Relaxed structures from a DFT study of an O vacancy near the interface of Al2O3 on Si(001)

They can include metastable forms and reference structures, such as a clean host or a free molecule. Learned potentials proposed many of the starting structures, and made any amorphous part.

A periodic cell (Al54H4O92Si104), relaxed in r2SCAN:
254
Lattice="10.8885 0 0 0 10.8885 0 0.0498 0.3116 31.9149" pbc="T T T"
O 4.07 7.027 0.011
O 1.436 4.231 0.056
Si 0.219 5.278 0.527
Si 6.034 10.424 0.479
Si 10.692 0.475 0.639
Si 5.146 5.901 0.551
Si 3.067 8.209 0.636
Si 7.768 8.756 0.616
Si 8.422 2.594 0.708
Si 2.549 3.164 0.669
Si 1.408 6.941 1.773
Si 6.851 6.964 1.83
Si 6.896 1.291 1.885
Si 9.528 9.695 1.854
Si 1.44 1.531 1.951
Si 9.628 4.163 1.969
Si 4.124 4.295 1.951
Si 4.327 9.637 1.95
Si 0.066 8.304 3.145
Si 2.861 0.121 3.202
Si 5.539 2.813 3.154
Si 8.224 5.581 3.191
Si 2.735 5.638 3.282
Si 8.242 0.09 3.365
Si 0.062 2.829 3.367
Si 5.556 8.248 3.353
Si 1.438 9.656 4.54
Si 4.169 1.508 4.584
Si 6.868 4.199 4.552
Si 9.589 6.958 4.559
Si 9.589 1.474 4.694
Si 1.431 4.233 4.656
Si 4.126 6.934 4.659
Si 6.901 9.607 4.707
Si 0.096 0.101 5.969
Si 5.509 0.136 5.98
Si 2.803 2.85 5.973
Si 8.212 2.87 5.981
Si 5.506 5.544 5.952
Si 0.048 5.6 5.967
Si 2.768 8.317 5.969
Si 8.268 8.262 6.021
Si 1.433 1.481 7.334
Si 4.156 4.207 7.332
Si 9.58 4.231 7.335
Si 6.866 6.901 7.339
Si 1.418 6.953 7.339
Si 4.13 9.665 7.337
Si 9.626 9.651 7.346
Si 6.865 1.501 7.351
Si 2.774 0.122 8.71
Si 8.252 0.13 8.69
Si 0.05 2.846 8.684
Si 5.499 2.864 8.703
Si 2.793 5.574 8.68
Si 8.226 5.569 8.716
Si 0.073 8.307 8.715
Si 5.5 8.289 8.683
Si 4.135 1.494 10.039
Si 1.416 4.217 10.03
Si 6.88 9.653 10.038
Si 9.585 1.493 10.087
Si 6.866 4.21 10.074
Si 4.15 6.925 10.066
Si 9.581 6.965 10.054
Si 1.41 9.66 10.097
Si 5.535 0.161 11.368
Si 2.756 2.834 11.386
Si 8.191 2.84 11.447
Si 0.056 5.597 11.374
Si 5.547 5.596 11.443
Si 2.774 8.276 11.424
Si 8.222 8.306 11.439
Si 0.04 0.125 11.476
Si 4.168 4.164 12.697
Si 9.55 4.277 12.715
Si 4.192 9.672 12.678
Si 1.411 1.508 12.811
Si 6.839 1.468 12.843
Si 1.39 6.918 12.787
Si 6.911 6.953 12.857
Si 9.527 9.669 12.855
Si 2.827 5.504 14.016
Si 10.848 2.927 14.067
Si 5.535 8.408 14.109
Si 2.859 10.98 14.062
Si 5.453 2.848 14.171
Si 8.279 5.559 14.233
Si 10.881 8.262 14.17
Si 8.155 11.022 14.287
Si 4.151 6.96 15.267
Si 1.442 4.181 15.376
Si 1.435 9.667 15.368
Si 9.498 1.649 15.534
Si 6.829 4.185 15.54
Si 4.095 1.464 15.563
Si 9.596 6.933 15.692
Si 6.761 9.675 15.729
Si 0.458 0.593 16.424
Si 2.156 2.275 16.584
Si 2.67 8.132 16.615
Si 5.686 5.891 16.653
Si 0.515 5.798 16.768
Si 7.968 8.092 17.035
Si 5.579 0.429 17.106
Si 7.949 2.723 17.056
O 1.571 7.011 17.159
O 6.849 6.893 17.296
O 6.954 1.381 17.517
H 0.142 0.294 17.849
H 4.897 5.34 17.772
O 3.591 8.723 17.789
O 2.196 2.353 18.244
O 0.423 5.037 18.216
O 8.515 8.75 18.398
O 8.275 3.351 18.483
O 5.166 0.39 18.737
Al 1.604 0.857 19.299
Al 1.058 3.629 19.259
O 1.508 10.031 19.281
Al 7.006 0.896 19.422
Al 3.724 8.278 19.452
O 8.766 0.619 19.607
O 2.499 4.672 19.6
O 5.425 7.628 19.59
O 0.326 2.057 19.669
O 5.404 4.707 19.839
Al 1.159 6.047 19.769
O 7.909 5.621 19.865
Al 8.631 9.642 19.932
Al 6.245 6.167 20.035
O 2.244 7.476 19.998
O 10.686 7.204 20.096
Al 7.62 3.786 20.161
O 6.567 2.306 20.327
O 6.888 10.165 20.302
Al 4.421 0.217 20.429
Al 0.853 8.783 20.35
O 2.879 1.067 20.524
Al 9.817 1.616 20.628
Al 3.894 4.434 20.597
O 0.282 4.676 20.595
Al 9.113 6.638 20.708
O 4.269 9.408 20.702
O 10.165 9.632 20.787
Al 6.009 8.718 20.976
O 8.067 8.114 21.083
O 9.059 3.143 21.171
O 4.13 3.047 21.659
O 6.088 6.638 21.782
O 5.218 0.744 21.931
O 10.621 0.938 22.024
O 3.39 5.504 22.022
Al 2.808 1.915 22.081
Al 5.843 2.513 22.089
O 6.921 4.069 22.066
O 1.369 9.216 22.102
Al 10.432 4.44 22.164
O 9.079 5.698 22.237
O 1.53 3.127 22.413
Al 10.634 10.042 22.499
O 6.191 9.156 22.742
Al 4.639 6.483 22.757
O 7.353 1.684 22.924
Al 8.197 8.446 22.883
Al 6.652 10.946 22.929
Al 8.316 3.13 22.997
Al 2.166 4.658 23.014
O 0.705 5.608 23.086
Al 7.21 5.586 23.106
O 9.985 8.309 23.162
O 8.337 10.219 23.218
O 2.167 0.886 23.336
O 3.961 7.977 23.261
Al 2.406 8.777 23.41
Al 0.411 1.79 23.523
O 10.061 3.162 23.454
O 5.301 2.764 24.016
O 5.477 5.592 23.99
Al 10.871 6.999 23.963
O 7.634 7.157 23.952
O 10.727 10.831 24.222
O 7.94 4.371 24.326
Al 4.959 9.209 24.268
O 2.986 4.181 24.489
O 5.715 10.857 24.512
O 1.436 7.857 24.577
O 3.188 9.767 24.721
Al 4.762 4.241 24.754
Al 9.121 10.448 24.806
Al 2.181 0.457 25.091
Al 5.131 1.462 25.165
O 1.047 2.05 25.3
O 10.197 6.188 25.372
Al 8.808 5.099 25.642
Al 7.383 7.709 25.635
O 5.697 8.326 25.633
O 3.469 1.588 25.703
O 8.597 8.999 25.676
Al 2.312 3.146 25.865
O 8.428 0.517 26.114
Al 1.962 8.485 26.192
O 1.426 10.259 26.427
O 4.504 4.454 26.531
O 7.641 6.143 26.479
O 5.914 2.115 26.639
O 1.768 4.904 26.631
O 3.443 7.506 26.746
O 9.793 4.333 26.909
Al 0.177 5.795 26.968
Al 3.311 5.772 27.005
Al 7.509 1.577 27.212
O 0.775 7.559 27.186
Al 8.201 9.874 27.296
Al 5.177 8.234 27.4
O 2.777 2.935 27.713
Al 4.775 2.968 27.747
O 7.229 8.4 27.669
Al 0.39 10.933 27.716
O 9.919 9.789 27.919
Al 9.401 2.963 27.953
Al 7.588 6.703 28.191
O 7.108 11.053 28.249
O 10.596 1.586 28.3
O 5.616 6.712 28.334
O 4.696 9.586 28.322
O 9.416 6.916 28.495
Al 10.596 8.198 28.461
Al 1.832 4.243 28.729
O 0.459 5.295 28.737
O 3.201 5.404 28.808
O 4.449 1.476 28.852
Al 2.704 1.609 28.946
O 1.802 11.001 28.91
O 5.534 3.953 29.052
Al 5.509 10.881 29.097
O 7.887 5.39 29.415
Al 4.822 5.59 29.367
O 9.75 3.517 29.641
Al 9.76 5.407 29.616
O 1.6 2.778 29.827
O 0.503 8.648 29.88
Al 10.808 2.139 30.076
Al 6.823 4.308 30.23
Al 1.395 9.988 30.338
O 5.733 10.948 30.839
O 0.4 0.496 30.999
O 5.6 5.513 30.986
H 8.229 8.673 31.15
O 10.227 5.971 31.201
O 7.5 3.386 31.444
O 2.631 9.57 31.433
H 3.39 2.85 31.487
O 9.753 2.014 31.897

A periodic cell (Al54H4O92Si104), relaxed in r2SCAN:
254
Lattice="10.8885 0 0 0 10.8885 0 0.0498 0.3116 31.9149" pbc="T T T"
O 1.403 4.217 0.039
O 4.004 7.086 0.086
Si 0.188 5.266 0.512
Si 5.079 5.914 0.511
Si 5.978 10.411 0.498
Si 10.66 0.446 0.641
Si 8.338 2.571 0.57
Si 7.709 8.746 0.634
Si 2.526 3.166 0.671
Si 3.005 8.242 0.693
Si 6.838 1.315 1.847
Si 1.344 6.943 1.78
Si 6.773 6.958 1.832
Si 1.4 1.529 1.936
Si 9.533 4.152 1.887
Si 4.078 4.321 1.95
Si 9.47 9.694 1.86
Si 4.276 9.658 1.99
Si 5.485 2.827 3.139
Si 2.809 0.139 3.22
Si 8.17 5.579 3.162
Si 0.006 8.303 3.152
Si 8.184 0.116 3.344
Si 10.872 2.835 3.314
Si 2.677 5.639 3.283
Si 5.511 8.252 3.364
Si 6.826 4.2 4.538
Si 9.532 6.948 4.55
Si 1.39 9.655 4.539
Si 4.126 1.523 4.585
Si 1.36 4.231 4.63
Si 9.542 1.482 4.676
Si 4.074 6.936 4.656
Si 6.854 9.623 4.698
Si 5.462 5.544 5.94
Si 0.048 0.107 5.957
Si 5.464 0.144 5.977
Si 2.746 2.86 5.957
Si 8.168 2.874 5.97
Si 10.885 5.599 5.958
Si 2.723 8.318 5.967
Si 8.221 8.267 6.007
Si 1.391 1.482 7.323
Si 6.826 1.502 7.344
Si 4.109 4.209 7.318
Si 9.537 4.229 7.329
Si 1.375 6.948 7.33
Si 6.822 6.903 7.327
Si 9.585 9.65 7.335
Si 4.089 9.665 7.331
Si 2.735 0.123 8.7
Si 8.214 0.128 8.682
Si 0.013 2.845 8.676
Si 5.457 2.866 8.691
Si 2.755 5.575 8.673
Si 8.186 5.571 8.705
Si 0.035 8.306 8.704
Si 5.462 8.289 8.676
Si 4.103 1.491 10.03
Si 1.383 4.212 10.023
Si 9.547 6.962 10.045
Si 6.847 9.648 10.031
Si 9.553 1.487 10.079
Si 6.83 4.208 10.062
Si 4.116 6.921 10.059
Si 1.377 9.656 10.086
Si 5.504 0.158 11.36
Si 2.727 2.83 11.379
Si 8.16 2.836 11.435
Si 0.025 5.594 11.365
Si 5.517 5.592 11.435
Si 2.744 8.274 11.415
Si 8.193 8.301 11.432
Si 10.9 0.12 11.468
Si 4.145 4.156 12.689
Si 9.524 4.269 12.706
Si 4.167 9.665 12.669
Si 1.388 1.499 12.803
Si 6.815 1.461 12.834
Si 1.364 6.912 12.778
Si 6.887 6.945 12.85
Si 9.504 9.66 12.848
Si 2.806 5.498 14.005
Si 10.828 2.92 14.056
Si 5.513 8.401 14.099
Si 2.839 10.97 14.057
Si 5.434 2.841 14.164
Si 8.256 5.55 14.227
Si 10.861 8.255 14.166
Si 8.135 11.013 14.276
Si 4.134 6.95 15.257
Si 1.428 4.17 15.364
Si 1.421 9.654 15.368
Si 9.485 1.636 15.521
Si 6.811 4.173 15.538
Si 4.086 1.449 15.557
Si 9.583 6.918 15.686
Si 6.75 9.659 15.718
Si 0.446 0.584 16.419
Si 2.148 2.262 16.571
Si 5.67 5.882 16.646
Si 2.66 8.118 16.614
Si 0.507 5.785 16.76
Si 7.943 2.707 17.043
Si 7.958 8.075 17.028
Si 5.578 0.41 17.097
O 1.561 6.998 17.165
O 6.835 6.879 17.295
O 6.954 1.361 17.511
H 0.134 0.294 17.847
H 4.872 5.342 17.764
O 3.59 8.701 17.788
O 2.198 2.336 18.234
O 0.428 5.016 18.206
O 8.51 8.732 18.392
O 8.281 3.326 18.473
O 5.179 0.358 18.735
Al 1.066 3.61 19.246
Al 1.613 0.836 19.285
O 1.51 10.011 19.278
Al 7.02 0.867 19.407
Al 3.735 8.253 19.448
O 8.782 0.592 19.6
O 2.509 4.652 19.588
O 5.436 7.603 19.589
O 0.341 2.037 19.673
Al 1.171 6.031 19.749
O 5.425 4.678 19.823
O 7.927 5.595 19.853
Al 8.649 9.616 19.928
Al 6.263 6.141 20.018
O 2.257 7.457 20.002
Al 7.632 3.758 20.146
O 10.7 7.189 20.086
O 6.582 2.275 20.317
O 6.908 10.144 20.312
Al 0.865 8.765 20.353
Al 4.432 11.08 20.422
O 2.889 1.039 20.515
Al 9.834 1.583 20.625
Al 3.911 4.407 20.576
O 0.289 4.662 20.578
Al 9.133 6.606 20.694
O 4.283 9.382 20.7
O 10.177 9.612 20.798
Al 6.025 8.691 20.967
O 8.091 8.086 21.076
O 9.077 3.115 21.163
O 4.141 3.019 21.641
O 6.113 6.602 21.772
O 5.233 0.713 21.924
O 10.635 0.916 22.032
O 6.936 4.039 22.047
O 3.415 5.478 22.003
Al 2.811 1.895 22.065
Al 5.858 2.482 22.069
O 1.385 9.199 22.111
Al 10.457 4.411 22.151
O 9.098 5.668 22.226
O 1.532 3.108 22.386
Al 10.646 10.024 22.511
Al 4.661 6.452 22.745
O 6.221 9.121 22.731
O 7.379 1.651 22.904
Al 8.225 8.423 22.872
Al 6.679 10.913 22.897
Al 8.337 3.102 22.969
Al 2.188 4.632 22.986
O 0.733 5.591 23.062
Al 7.229 5.559 23.082
O 10.012 8.289 23.174
O 8.364 10.196 23.222
O 2.181 0.878 23.34
O 3.99 7.947 23.253
Al 2.442 8.761 23.405
Al 0.429 1.768 23.531
O 10.08 3.142 23.454
Al 10.921 6.982 23.946
O 7.664 7.131 23.937
O 5.326 2.721 23.985
O 5.497 5.557 23.98
O 10.729 10.827 24.239
O 7.959 4.34 24.297
Al 4.995 9.172 24.26
O 3.002 4.131 24.451
O 5.771 10.813 24.5
O 1.482 7.834 24.578
Al 4.772 4.194 24.714
O 3.238 9.759 24.696
Al 9.119 10.467 24.822
Al 2.219 0.433 25.092
Al 5.163 1.416 25.124
O 1.081 2.027 25.316
O 10.267 6.149 25.356
Al 8.865 5.074 25.576
Al 7.397 7.679 25.615
O 5.709 8.275 25.63
O 3.514 1.563 25.701
O 8.56 9.023 25.682
Al 2.356 3.132 25.865
O 8.513 0.553 26.188
Al 2.004 8.415 26.208
O 7.715 6.112 26.426
O 1.468 10.202 26.418
O 4.516 4.326 26.494
O 5.946 2.021 26.609
O 1.864 4.885 26.629
O 9.845 4.225 26.801
O 3.477 7.431 26.77
Al 0.27 5.729 26.924
Al 3.436 5.695 27.082
O 0.804 7.498 27.192
Al 7.474 1.492 27.269
Al 8.216 9.801 27.333
Al 5.2 8.128 27.409
Al 4.759 2.84 27.696
O 2.758 2.856 27.722
O 7.237 8.327 27.677
Al 0.413 10.862 27.698
Al 9.522 2.892 27.866
O 9.942 9.724 27.919
Al 7.601 6.617 28.145
O 5.651 6.54 28.242
O 10.582 1.51 28.283
O 4.713 9.47 28.342
O 7.108 10.971 28.281
O 9.425 6.887 28.5
Al 10.625 8.139 28.463
O 0.469 5.18 28.695
O 4.422 1.365 28.81
Al 1.898 4.185 28.78
O 3.363 5.215 28.849
O 5.726 3.736 28.924
O 1.779 10.938 28.917
Al 2.684 1.541 28.961
Al 5.479 10.783 29.121
O 7.93 5.245 29.262
Al 5.067 5.35 29.397
Al 7.419 3.609 29.544
O 9.667 3.442 29.587
Al 9.772 5.402 29.573
O 1.557 2.708 29.832
O 0.532 8.568 29.883
Al 10.77 2.065 30.104
Al 1.363 9.94 30.358
O 5.685 10.907 30.848
O 0.339 0.431 30.986
O 5.529 5.553 31.023
O 7.482 3.175 31.194
O 10.231 5.941 31.15
H 8.169 8.682 31.161
H 3.365 2.851 31.486
O 2.579 9.617 31.493
O 9.753 2.002 31.854

A periodic cell (Al54H4O92Si104, charge +2), relaxed in r2SCAN:
254
Lattice="10.8885 0 0 0 10.8885 0 0.0498 0.3116 31.9149" pbc="T T T"
O 9.424 1.494 0.184
Si 0.214 5.188 0.403
Si 6.061 10.396 0.438
Si 10.562 0.4 0.588
Si 2.542 3.111 0.599
Si 5.106 5.877 0.557
Si 7.75 8.698 0.61
Si 3.027 8.162 0.661
Si 8.288 2.523 0.807
Si 1.36 6.856 1.732
Si 1.392 1.463 1.838
Si 6.821 6.92 1.825
Si 9.61 4.117 1.905
Si 4.08 4.245 1.929
Si 4.324 9.61 1.908
Si 9.515 9.598 1.861
Si 6.786 1.232 1.961
Si 2.821 0.086 3.144
Si 0.036 8.213 3.142
Si 5.453 2.766 3.187
Si 8.216 5.531 3.163
Si 0.046 2.778 3.3
Si 2.692 5.581 3.261
Si 5.535 8.223 3.337
Si 8.215 10.911 3.357
Si 6.842 4.155 4.528
Si 1.414 9.606 4.502
Si 4.091 1.456 4.591
Si 1.393 4.172 4.633
Si 4.092 6.898 4.625
Si 9.553 6.898 4.565
Si 9.569 1.434 4.654
Si 6.876 9.559 4.713
Si 0.071 0.06 5.938
Si 5.479 5.51 5.926
Si 2.741 8.279 5.948
Si 5.471 0.094 5.969
Si 2.752 2.807 5.981
Si 8.19 2.826 5.955
Si 0.018 5.541 5.958
Si 8.238 8.213 6.027
Si 1.389 1.437 7.335
Si 6.836 1.465 7.332
Si 4.127 4.175 7.314
Si 9.547 4.183 7.33
Si 1.39 6.913 7.321
Si 6.829 6.857 7.337
Si 4.099 9.622 7.331
Si 9.601 9.619 7.333
Si 2.745 0.085 8.705
Si 8.225 0.1 8.681
Si 0.013 2.805 8.688
Si 5.475 2.835 8.688
Si 2.768 5.543 8.671
Si 8.198 5.529 8.711
Si 0.05 8.275 8.703
Si 5.47 8.251 8.684
Si 4.109 1.469 10.028
Si 1.386 4.187 10.024
Si 9.552 6.938 10.044
Si 6.852 9.623 10.032
Si 9.553 1.459 10.098
Si 6.84 4.173 10.073
Si 4.116 6.892 10.072
Si 1.382 9.629 10.096
Si 5.509 0.138 11.361
Si 2.725 2.804 11.381
Si 0.029 5.577 11.37
Si 5.524 5.562 11.44
Si 2.743 8.251 11.434
Si 8.204 8.288 11.437
Si 8.165 2.811 11.461
Si 0.019 10.985 11.486
Si 4.14 4.132 12.691
Si 9.533 4.258 12.722
Si 4.156 9.667 12.678
Si 1.389 1.484 12.825
Si 1.347 6.903 12.801
Si 6.888 6.935 12.847
Si 6.817 1.427 12.852
Si 9.509 9.643 12.872
Si 2.797 5.482 14.001
Si 10.831 2.913 14.081
Si 5.512 8.399 14.09
Si 2.831 10.955 14.094
Si 5.412 2.798 14.162
Si 8.264 5.561 14.232
Si 10.855 8.253 14.218
Si 8.149 11 14.313
Si 4.078 6.996 15.233
Si 1.433 4.176 15.384
Si 1.407 9.663 15.434
Si 6.806 4.156 15.481
Si 4.083 1.425 15.604
Si 9.481 1.649 15.565
Si 6.735 9.635 15.74
Si 9.569 6.911 15.752
Si 0.446 0.612 16.485
Si 5.601 5.842 16.518
Si 2.161 2.284 16.612
Si 2.655 8.135 16.684
Si 0.521 5.787 16.79
Si 7.903 2.75 17.043
Si 5.591 0.375 17.142
Si 7.93 8.091 17.097
O 1.572 6.998 17.267
O 6.769 6.796 17.434
O 6.934 1.388 17.528
H 4.828 5.335 17.682
O 3.636 8.689 17.836
H 0.145 0.342 17.923
O 0.446 5.013 18.233
O 2.249 2.389 18.282
O 8.136 3.413 18.477
O 8.346 8.764 18.522
O 5.298 0.272 18.829
Al 6.401 6.278 19.2
Al 1.679 0.904 19.323
Al 1.166 3.68 19.29
O 1.608 10.076 19.311
Al 7.025 0.986 19.412
Al 3.798 8.326 19.519
O 8.785 0.663 19.608
O 2.613 4.769 19.557
O 5.506 7.692 19.632
O 5.611 4.819 19.742
Al 1.218 6.132 19.688
O 0.411 2.11 19.756
O 7.984 5.762 19.754
O 10.726 7.292 20.046
Al 8.676 9.717 20.02
Al 7.471 3.928 20.14
O 2.301 7.537 20.053
O 6.53 2.338 20.356
Al 0.93 8.836 20.367
Al 4.056 4.583 20.518
Al 4.497 11.068 20.526
O 2.97 1.07 20.556
Al 9.828 1.714 20.615
O 0.399 4.779 20.603
Al 9.127 6.759 20.639
O 6.978 10.344 20.679
O 10.249 9.706 20.817
O 4.365 9.372 20.855
O 9.027 3.243 21.091
O 8.143 8.234 21.168
Al 6.1 8.549 21.174
O 4.204 3.168 21.568
O 6.171 6.845 21.935
Al 2.929 2.021 22.043
O 6.9 4.161 22.023
O 3.496 5.602 21.985
O 5.19 0.807 22.063
O 10.563 1.028 22.098
Al 5.848 2.579 22.11
Al 10.449 4.652 22.113
O 1.458 9.287 22.139
O 9.085 5.837 22.177
O 1.614 3.235 22.302
Al 10.722 10.103 22.527
Al 6.905 10.985 22.481
Al 4.719 6.532 22.813
O 7.407 1.746 22.874
Al 8.344 3.236 22.865
Al 2.237 4.762 22.928
O 6.305 9.321 22.931
Al 8.355 8.496 22.969
O 0.769 5.708 23.081
Al 7.228 5.71 23.063
O 8.571 10.307 23.167
O 2.116 1.132 23.344
Al 0.511 2.077 23.31
O 10.11 3.342 23.346
O 10.113 8.367 23.276
O 4.091 8.001 23.41
Al 2.554 8.808 23.397
O 5.216 2.764 23.969
O 5.534 5.599 24.028
Al 0.098 7.039 24.047
O 7.764 7.256 24.066
O 7.969 4.434 24.203
Al 5.115 9.316 24.349
O 0.094 10.783 24.337
O 2.986 4.178 24.414
O 3.364 10.014 24.49
O 1.577 7.9 24.613
Al 4.752 4.268 24.743
Al 9.277 10.64 24.767
Al 2.043 0.336 24.955
O 5.946 10.988 25.03
Al 4.864 1.494 25.095
O 0.746 2.3 25.378
O 10.224 6.209 25.418
Al 8.814 5.101 25.541
O 3.212 1.605 25.661
Al 7.439 7.767 25.744
O 5.752 8.355 25.735
O 8.785 1.209 25.783
O 8.426 9.438 25.775
Al 2.263 3.241 25.865
Al 7.042 0.875 26.311
Al 1.964 8.315 26.294
Al 10.146 2.338 26.433
O 7.64 6.081 26.422
O 1.567 10.095 26.416
O 5.842 2.149 26.53
O 4.446 4.416 26.518
O 1.741 4.936 26.472
O 9.72 4.019 26.613
O 3.466 7.43 26.784
Al 0.128 5.664 27.02
Al 3.24 5.69 27.049
O 0.857 7.407 27.304
Al 5.097 8.109 27.41
Al 8.329 9.658 27.571
Al 4.788 2.952 27.744
O 7.467 8.193 27.748
Al 0.543 10.652 27.735
O 2.783 2.928 27.756
O 10.712 1.39 27.89
O 7.183 10.987 27.908
O 10.034 9.573 28
Al 7.646 6.468 28.164
O 5.631 6.625 28.299
O 9.562 6.552 28.298
O 4.824 9.505 28.329
O 0.438 4.897 28.646
Al 10.649 7.91 28.605
O 4.485 1.378 28.739
Al 2.738 1.466 28.892
O 3.164 5.353 28.854
Al 1.893 4.079 28.995
O 1.836 10.834 28.954
Al 5.585 10.85 29.047
O 5.511 3.906 29.063
O 7.89 5.235 29.412
Al 4.814 5.556 29.385
Al 9.742 4.971 29.587
Al 10.749 1.946 29.75
O 1.582 2.508 29.811
O 9.65 3.22 29.761
O 0.501 8.495 29.989
Al 6.781 4.243 30.293
Al 1.291 9.913 30.433
O 5.91 10.955 30.747
O 0.151 0.415 30.86
O 5.588 5.501 30.979
O 10.267 5.844 31.024
H 8.205 8.621 31.132
H 3.427 2.838 31.414
O 2.56 9.574 31.498
O 7.356 3.336 31.55
O 1.524 4.494 31.787
O 4.077 7.305 31.898
